Relaxed structures from a DFT study of Sc on Ag's site at the top of the slip by 1/6[11-2] on (111) in Ag (Fm-3m)

They can include metastable forms and reference structures, such as a clean host or a free molecule. Learned potentials proposed many of the starting structures, and made any amorphous part.

A guest at one site (Ag107Sc), relaxed in r2SCAN with the slip held:
108
Lattice="8.7081 -5.0276 0 0 10.0552 0 0.7547 0.4357 21.4072" pbc="T T T"
Ag 5.809 -1.678 1.134
Ag 8.709 -1.675 1.142
Ag 1.451 0.838 1.14
Ag 4.354 0.837 1.141
Ag 7.256 0.838 1.137
Ag 5.8 3.349 1.135
Ag 2.902 3.352 1.141
Ag 8.708 3.353 1.142
Ag 1.452 5.87 1.134
Ag 4.354 5.865 1.137
Ag 7.258 5.864 1.142
Ag 2.904 8.38 1.142
Ag 8.708 -3.352 3.506
Ag 4.364 -0.844 3.5
Ag 7.261 -0.839 3.51
Ag 2.901 1.675 3.506
Ag 5.802 1.674 3.509
Ag 8.709 1.679 3.51
Ag 1.451 4.201 3.5
Ag 4.35 4.188 3.509
Ag 7.247 4.184 3.5
Ag 2.904 6.707 3.51
Ag 5.809 6.703 3.51
Ag 1.451 9.218 3.506
Ag 7.269 -2.519 5.887
Ag 2.909 -0.005 5.873
Ag 5.814 -0.009 5.874
Ag 8.712 0.009 5.88
Ag 1.45 2.522 5.873
Ag 4.343 2.507 5.884
Ag 7.245 2.509 5.873
Ag 2.9 5.04 5.874
Ag 5.795 5.02 5.873
Ag 8.702 5.024 5.873
Ag 4.364 7.54 5.88
Ag 1.454 7.555 5.887
Ag 4.378 0.831 8.245
Ag 8.693 3.333 8.245
Ag 2.909 3.376 8.245
Ag 7.233 5.861 8.245
Ag 5.809 -1.678 8.255
Ag 8.709 -1.667 8.269
Sc 1.454 0.84 8.295
Ag 7.259 0.834 8.253
Ag 5.8 3.349 8.253
Ag 1.451 5.87 8.255
Ag 4.351 5.869 8.253
Ag 2.911 8.375 8.269
Ag 6.568 -2.912 10.698
Ag 2.22 -0.428 10.743
Ag 5.106 -0.407 10.7
Ag 8.002 -0.386 10.706
Ag 0.739 2.136 10.743
Ag 3.628 2.095 10.672
Ag 6.557 2.116 10.695
Ag 2.201 4.625 10.7
Ag 5.111 4.621 10.695
Ag 8.035 4.639 10.675
Ag 0.762 7.144 10.698
Ag 3.667 7.123 10.706
Ag 5.109 -2.078 13.07
Ag 7.998 -2.066 13.095
Ag 0.753 0.435 13.08
Ag 3.662 0.438 13.081
Ag 6.559 0.442 13.07
Ag 5.107 2.948 13.054
Ag 2.21 2.952 13.081
Ag 8.012 2.952 13.065
Ag 0.755 5.463 13.07
Ag 3.662 5.459 13.07
Ag 6.562 5.462 13.065
Ag 2.209 7.959 13.095
Ag 8.01 -3.755 15.441
Ag 3.656 -1.24 15.443
Ag 6.553 -1.235 15.448
Ag 2.206 1.274 15.442
Ag 5.111 1.279 15.438
Ag 8.013 1.274 15.443
Ag 0.754 3.786 15.443
Ag 3.663 3.787 15.438
Ag 6.559 3.787 15.434
Ag 2.207 6.293 15.448
Ag 5.11 6.302 15.443
Ag 0.753 8.815 15.441
Ag 6.561 -2.913 17.811
Ag 2.205 -0.402 17.808
Ag 5.105 -0.4 17.811
Ag 8.01 -0.402 17.812
Ag 0.755 2.111 17.808
Ag 3.656 2.111 17.808
Ag 6.561 2.115 17.809
Ag 2.206 4.621 17.811
Ag 5.111 4.624 17.809
Ag 8.011 4.625 17.806
Ag 0.757 7.139 17.811
Ag 3.657 7.138 17.812
Ag 5.11 -2.076 20.179
Ag 8.014 -2.081 20.179
Ag 0.754 0.435 20.178
Ag 3.656 0.436 20.182
Ag 6.559 0.436 20.176
Ag 2.206 2.948 20.182
Ag 5.107 2.949 20.178
Ag 8.011 2.951 20.177
Ag 0.757 5.463 20.179
Ag 3.657 5.463 20.176
Ag 6.561 5.462 20.177
Ag 2.205 7.981 20.179

A guest at one site (Ag107Sc), relaxed in r2SCAN with the slip held:
108
Lattice="8.7081 -5.0276 0 0 10.0552 0 0.7547 0.4357 21.4072" pbc="T T T"
Ag 5.806 -1.673 1.139
Ag 8.711 -1.678 1.138
Ag 1.441 0.832 1.129
Ag 4.355 0.838 1.134
Ag 7.267 0.831 1.128
Ag 8.706 3.35 1.139
Ag 2.903 3.352 1.134
Ag 5.805 3.351 1.133
Ag 1.454 5.865 1.139
Ag 4.354 5.878 1.128
Ag 7.254 5.865 1.139
Ag 2.902 8.383 1.138
Ag 8.702 -3.357 3.507
Ag 4.354 -0.828 3.513
Ag 7.265 -0.841 3.507
Ag 2.894 1.671 3.496
Ag 5.816 1.669 3.497
Ag 8.714 1.671 3.508
Ag 1.459 4.185 3.513
Ag 4.354 4.202 3.497
Ag 7.248 4.184 3.513
Ag 2.904 6.712 3.507
Ag 5.804 6.711 3.508
Ag 1.444 9.214 3.507
Ag 7.256 -2.513 5.884
Ag 2.895 -0.011 5.884
Ag 5.811 -0.013 5.885
Ag 8.707 0 5.885
Ag 1.438 2.513 5.884
Sc 4.357 2.515 5.89
Ag 7.271 2.514 5.884
Ag 2.895 5.039 5.885
Ag 5.812 5.04 5.884
Ag 8.708 5.028 5.884
Ag 1.452 7.541 5.884
Ag 4.354 7.541 5.885
Ag 5.803 -1.684 8.263
Ag 8.701 -1.671 8.26
Ag 1.459 0.842 8.257
Ag 4.351 0.825 8.276
Ag 7.246 0.843 8.258
Ag 2.89 3.355 8.276
Ag 5.823 3.362 8.277
Ag 8.718 3.356 8.26
Ag 1.443 5.868 8.263
Ag 4.353 5.854 8.258
Ag 7.265 5.872 8.26
Ag 2.904 8.371 8.26
Ag 6.562 -2.918 10.7
Ag 2.207 -0.403 10.701
Ag 5.113 -0.412 10.715
Ag 8.013 -0.402 10.696
Ag 0.754 2.113 10.701
Ag 3.657 2.112 10.704
Ag 6.561 2.108 10.709
Ag 2.2 4.634 10.715
Ag 5.106 4.629 10.709
Ag 8.012 4.626 10.696
Ag 0.754 7.142 10.7
Ag 3.659 7.14 10.696
Ag 5.11 -2.083 13.075
Ag 8.011 -2.078 13.074
Ag 0.754 0.435 13.069
Ag 3.658 0.437 13.07
Ag 6.561 0.433 13.072
Ag 2.207 2.949 13.07
Ag 5.11 2.95 13.07
Ag 8.012 2.951 13.07
Ag 0.751 5.467 13.075
Ag 3.656 5.465 13.072
Ag 6.562 5.463 13.07
Ag 2.206 7.977 13.074
Ag 8.014 -3.755 15.44
Ag 3.659 -1.241 15.438
Ag 6.559 -1.241 15.443
Ag 2.207 1.274 15.436
Ag 5.109 1.275 15.437
Ag 8.008 1.275 15.44
Ag 0.755 3.789 15.438
Ag 3.659 3.787 15.437
Ag 6.56 3.787 15.437
Ag 2.205 6.3 15.443
Ag 5.108 6.298 15.44
Ag 0.755 8.817 15.44
Ag 6.559 -2.917 17.807
Ag 2.206 -0.401 17.807
Ag 5.107 -0.399 17.808
Ag 8.013 -0.401 17.807
Ag 0.756 2.111 17.807
Ag 3.657 2.111 17.807
Ag 6.559 2.112 17.811
Ag 2.208 4.623 17.808
Ag 5.109 4.624 17.811
Ag 8.01 4.625 17.807
Ag 0.754 7.139 17.807
Ag 3.659 7.14 17.807
Ag 5.109 -2.073 20.171
Ag 8.011 -2.078 20.173
Ag 0.75 0.433 20.171
Ag 3.657 0.437 20.178
Ag 6.561 0.436 20.178
Ag 2.207 2.948 20.178
Ag 5.108 2.949 20.175
Ag 8.012 2.949 20.178
Ag 0.759 5.461 20.171
Ag 3.658 5.464 20.178
Ag 6.56 5.464 20.178
Ag 2.206 7.977 20.173

A guest at one site (Ag107Sc), relaxed in r2SCAN with the slip held:
108
Lattice="8.7081 -5.0276 0 0 10.0552 0 0.7547 0.4357 21.4072" pbc="T T T"
Ag 5.813 -1.679 1.137
Ag 8.716 -1.681 1.142
Ag 1.442 0.832 1.123
Ag 4.365 0.831 1.125
Ag 7.263 0.833 1.137
Ag 5.797 3.347 1.142
Ag 8.701 3.349 1.137
Ag 2.902 3.364 1.125
Ag 1.452 5.874 1.137
Ag 4.353 5.874 1.137
Ag 7.25 5.861 1.137
Ag 2.902 8.389 1.142
Ag 8.695 -3.352 3.514
Ag 4.361 -0.85 3.514
Ag 7.257 -0.838 3.514
Sc 2.903 1.676 3.514
Ag 5.819 1.676 3.514
Ag 8.708 1.676 3.514
Ag 1.444 4.202 3.514
Ag 4.361 4.201 3.514
Ag 7.257 4.19 3.514
Ag 2.903 6.703 3.514
Ag 5.805 6.704 3.514
Ag 1.445 9.206 3.514
Ag 7.25 -2.509 5.89
Ag 2.903 -0.013 5.903
Ag 5.797 0.005 5.885
Ag 8.7 0.003 5.891
Ag 1.44 2.521 5.903
Ag 4.364 2.52 5.904
Ag 7.263 2.519 5.89
Ag 2.903 5.018 5.885
Ag 5.813 5.031 5.89
Ag 8.717 5.033 5.886
Ag 1.452 7.534 5.89
Ag 4.353 7.533 5.891
Ag 5.802 -1.675 8.26
Ag 8.697 -1.67 8.272
Ag 1.453 0.839 8.267
Ag 4.354 0.837 8.265
Ag 7.253 0.84 8.261
Ag 2.902 3.352 8.265
Ag 5.817 3.359 8.271
Ag 8.711 3.353 8.259
Ag 1.45 5.863 8.26
Ag 4.354 5.862 8.261
Ag 7.259 5.868 8.259
Ag 2.902 8.367 8.272
Ag 6.561 -2.916 10.702
Ag 2.207 -0.402 10.699
Ag 5.107 -0.405 10.698
Ag 8.009 -0.398 10.704
Ag 0.756 2.112 10.699
Ag 3.659 2.113 10.698
Ag 6.561 2.11 10.7
Ag 2.203 4.625 10.698
Ag 5.108 4.627 10.7
Ag 8.011 4.625 10.698
Ag 0.755 7.14 10.702
Ag 3.66 7.135 10.704
Ag 5.107 -2.079 13.072
Ag 8.012 -2.076 13.068
Ag 0.755 0.436 13.065
Ag 3.658 0.437 13.066
Ag 6.557 0.436 13.069
Ag 2.208 2.949 13.066
Ag 5.109 2.949 13.067
Ag 8.011 2.952 13.069
Ag 0.754 5.463 13.072
Ag 3.656 5.46 13.069
Ag 6.562 5.462 13.069
Ag 2.208 7.977 13.068
Ag 8.013 -3.755 15.436
Ag 3.656 -1.237 15.436
Ag 6.561 -1.239 15.436
Ag 2.206 1.273 15.436
Ag 5.108 1.274 15.44
Ag 8.01 1.273 15.435
Ag 0.757 3.785 15.436
Ag 3.657 3.786 15.44
Ag 6.558 3.786 15.436
Ag 2.208 6.302 15.436
Ag 5.108 6.301 15.435
Ag 0.754 8.817 15.436
Ag 6.56 -2.916 17.802
Ag 2.205 -0.401 17.808
Ag 5.109 -0.402 17.807
Ag 8.016 -0.404 17.801
Ag 0.756 2.11 17.808
Ag 3.657 2.111 17.804
Ag 6.56 2.111 17.807
Ag 2.206 4.626 17.807
Ag 5.108 4.626 17.807
Ag 8.007 4.623 17.8
Ag 0.755 7.139 17.802
Ag 3.658 7.144 17.801
Ag 5.109 -2.075 20.176
Ag 8.014 -2.08 20.175
Ag 0.744 0.43 20.165
Ag 3.658 0.435 20.17
Ag 6.57 0.429 20.165
Ag 5.108 2.949 20.17
Ag 8.009 2.948 20.176
Ag 2.206 2.95 20.17
Ag 0.757 5.462 20.176
Ag 3.657 5.476 20.165
Ag 6.557 5.462 20.176
Ag 2.206 7.98 20.175

A guest at one site (Ag107Sc), relaxed in r2SCAN with the slip held:
108
Lattice="8.7081 -5.0276 0 0 10.0552 0 0.7547 0.4357 21.4072" pbc="T T T"
Ag 5.805 -1.676 1.143
Ag 8.701 -1.664 1.143
Sc 1.451 0.838 1.143
Ag 4.367 0.838 1.143
Ag 7.257 0.838 1.143
Ag 8.702 3.34 1.143
Ag 2.909 3.363 1.143
Ag 5.805 3.352 1.143
Ag 1.451 5.866 1.143
Ag 4.354 5.866 1.143
Ag 7.244 5.866 1.143
Ag 2.91 8.367 1.143
Ag 8.697 -3.345 3.532
Ag 4.346 -0.833 3.515
Ag 7.249 -0.834 3.52
Ag 2.913 1.682 3.534
Ag 5.812 1.681 3.52
Ag 8.709 1.668 3.52
Ag 1.452 4.18 3.515
Ag 4.362 4.193 3.52
Ag 7.265 4.195 3.515
Ag 2.902 6.695 3.52
Ag 5.799 6.708 3.52
Ag 1.452 9.205 3.532
Ag 7.246 -2.507 5.9
Ag 2.903 -0.001 5.894
Ag 5.803 0.002 5.89
Ag 8.707 -0.003 5.888
Ag 1.451 2.514 5.894
Ag 4.365 2.52 5.899
Ag 7.259 2.515 5.888
Ag 2.903 5.024 5.89
Ag 5.807 5.029 5.888
Ag 8.709 5.028 5.895
Ag 1.452 7.529 5.9
Ag 4.351 7.542 5.888
Ag 5.801 -1.674 8.264
Ag 8.707 -1.676 8.258
Ag 1.451 0.838 8.26
Ag 4.353 0.839 8.257
Ag 7.256 0.839 8.263
Ag 2.903 3.35 8.257
Ag 5.811 3.355 8.265
Ag 8.709 3.351 8.258
Ag 1.451 5.861 8.264
Ag 4.354 5.865 8.263
Ag 7.257 5.867 8.258
Ag 2.902 8.379 8.258
Ag 6.56 -2.915 10.696
Ag 2.206 -0.401 10.694
Ag 5.106 -0.4 10.697
Ag 8.01 -0.404 10.699
Ag 0.756 2.111 10.694
Ag 3.657 2.111 10.695
Ag 6.561 2.113 10.699
Ag 2.206 4.622 10.697
Ag 5.111 4.625 10.699
Ag 8.012 4.626 10.693
Ag 0.756 7.139 10.696
Ag 3.655 7.139 10.699
Ag 5.11 -2.076 13.065
Ag 8.014 -2.081 13.066
Ag 0.754 0.435 13.065
Ag 3.657 0.436 13.069
Ag 6.559 0.435 13.065
Ag 2.206 2.949 13.069
Ag 5.107 2.949 13.066
Ag 8.011 2.951 13.066
Ag 0.757 5.464 13.065
Ag 3.656 5.463 13.065
Ag 6.561 5.463 13.066
Ag 2.205 7.981 13.066
Ag 8.012 -3.755 15.436
Ag 3.658 -1.24 15.435
Ag 6.564 -1.242 15.429
Ag 2.206 1.273 15.433
Ag 5.109 1.273 15.436
Ag 8.011 1.274 15.431
Ag 0.755 3.788 15.435
Ag 3.657 3.788 15.436
Ag 6.555 3.785 15.429
Ag 2.206 6.306 15.429
Ag 5.109 6.301 15.431
Ag 0.754 8.817 15.436
Ag 6.563 -2.918 17.804
Ag 2.207 -0.402 17.799
Ag 5.119 -0.409 17.794
Ag 8.014 -0.403 17.805
Ag 0.755 2.112 17.799
Ag 3.657 2.111 17.799
Ag 6.558 2.11 17.805
Ag 2.205 4.638 17.794
Ag 5.106 4.625 17.805
Ag 8.001 4.619 17.794
Ag 0.754 7.142 17.804
Ag 3.658 7.142 17.805
Ag 5.117 -2.082 20.173
Ag 8.02 -2.083 20.179
Ag 0.745 0.43 20.16
Ag 3.668 0.429 20.162
Ag 6.566 0.431 20.174
Ag 5.1 2.945 20.179
Ag 8.004 2.946 20.174
Ag 2.206 2.962 20.162
Ag 0.756 5.472 20.173
Ag 3.656 5.471 20.174
Ag 6.554 5.458 20.174
Ag 2.206 7.987 20.179

A guest at one site (Ag107Sc), relaxed in r2SCAN with the slip held:
108
Lattice="8.7081 -5.0276 0 0 10.0552 0 0.7547 0.4357 21.4072" pbc="T T T"
Ag 5.797 -1.672 1.149
Ag 8.708 -1.685 1.144
Ag 4.361 0.843 1.149
Ag 7.258 0.83 1.149
Ag 2.91 3.355 1.149
Ag 5.814 3.357 1.144
Ag 1.45 5.857 1.149
Ag 4.348 5.87 1.149
Ag 2.895 8.384 1.144
Ag 1.461 0.844 1.162
Ag 8.708 3.339 1.161
Ag 7.246 5.872 1.161
Ag 8.707 -3.351 3.523
Ag 4.351 -0.836 3.519
Ag 7.256 -0.841 3.518
Ag 2.913 1.682 3.528
Ag 5.808 1.677 3.518
Ag 8.709 1.664 3.529
Ag 1.452 4.186 3.519
Ag 4.356 4.192 3.518
Ag 7.257 4.19 3.524
Ag 2.9 6.704 3.518
Ag 5.795 6.71 3.529
Ag 1.451 9.217 3.523
Ag 7.256 -2.514 5.887
Ag 2.902 0.002 5.886
Ag 5.806 0 5.892
Ag 8.708 -0.005 5.893
Ag 1.452 2.512 5.886
Ag 4.359 2.517 5.893
Ag 7.257 2.513 5.886
Ag 2.903 5.028 5.892
Ag 5.805 5.028 5.886
Ag 8.709 5.028 5.889
Ag 1.451 7.541 5.887
Ag 4.35 7.544 5.893
Ag 5.804 -1.678 8.258
Ag 8.709 -1.679 8.258
Ag 1.452 0.838 8.258
Ag 4.353 0.839 8.257
Ag 7.258 0.838 8.259
Ag 2.903 3.35 8.257
Ag 5.807 3.352 8.257
Ag 8.708 3.353 8.254
Ag 1.449 5.866 8.258
Ag 4.355 5.867 8.259
Ag 7.258 5.865 8.254
Ag 2.9 8.382 8.258
Ag 6.562 -2.919 10.694
Ag 2.205 -0.402 10.698
Ag 5.108 -0.403 10.693
Ag 8.014 -0.402 10.694
Ag 0.755 2.111 10.698
Ag 3.656 2.111 10.695
Ag 6.56 2.113 10.694
Ag 2.205 4.625 10.693
Ag 5.11 4.624 10.694
Ag 8.01 4.625 10.694
Ag 0.754 7.142 10.694
Ag 3.658 7.141 10.694
Ag 5.113 -2.08 13.059
Ag 8.012 -2.078 13.065
Ag 0.754 0.435 13.063
Ag 3.658 0.435 13.066
Ag 6.56 0.435 13.06
Ag 5.104 2.947 13.059
Ag 2.206 2.95 13.066
Ag 8.01 2.951 13.066
Ag 0.755 5.468 13.059
Ag 3.657 5.463 13.06
Ag 6.561 5.462 13.066
Ag 2.207 7.977 13.065
Ag 8.012 -3.753 15.428
Ag 3.668 -1.247 15.422
Ag 6.563 -1.241 15.434
Ag 2.205 1.273 15.428
Ag 5.107 1.272 15.434
Ag 8.011 1.277 15.433
Ag 0.754 3.8 15.422
Ag 3.655 3.787 15.434
Ag 6.55 3.781 15.423
Ag 2.207 6.304 15.434
Ag 5.111 6.299 15.433
Ag 0.755 8.815 15.428
Ag 6.568 -2.921 17.808
Ag 2.217 -0.409 17.791
Ag 5.115 -0.407 17.803
Ag 8.013 -0.393 17.803
Ag 0.754 2.124 17.791
Ag 3.649 2.107 17.808
Ag 6.553 2.108 17.803
Ag 2.205 4.633 17.803
Ag 5.102 4.621 17.803
Ag 8.001 4.62 17.789
Ag 0.754 7.149 17.808
Ag 3.666 7.136 17.803
Ag 5.109 -2.078 20.18
Ag 8.004 -2.066 20.18
Sc 0.755 0.436 20.18
Ag 3.671 0.436 20.179
Ag 6.56 0.436 20.18
Ag 5.109 2.95 20.18
Ag 8.005 2.938 20.18
Ag 2.213 2.961 20.179
Ag 0.755 5.463 20.18
Ag 3.657 5.463 20.18
Ag 6.547 5.464 20.18
Ag 2.213 7.965 20.18
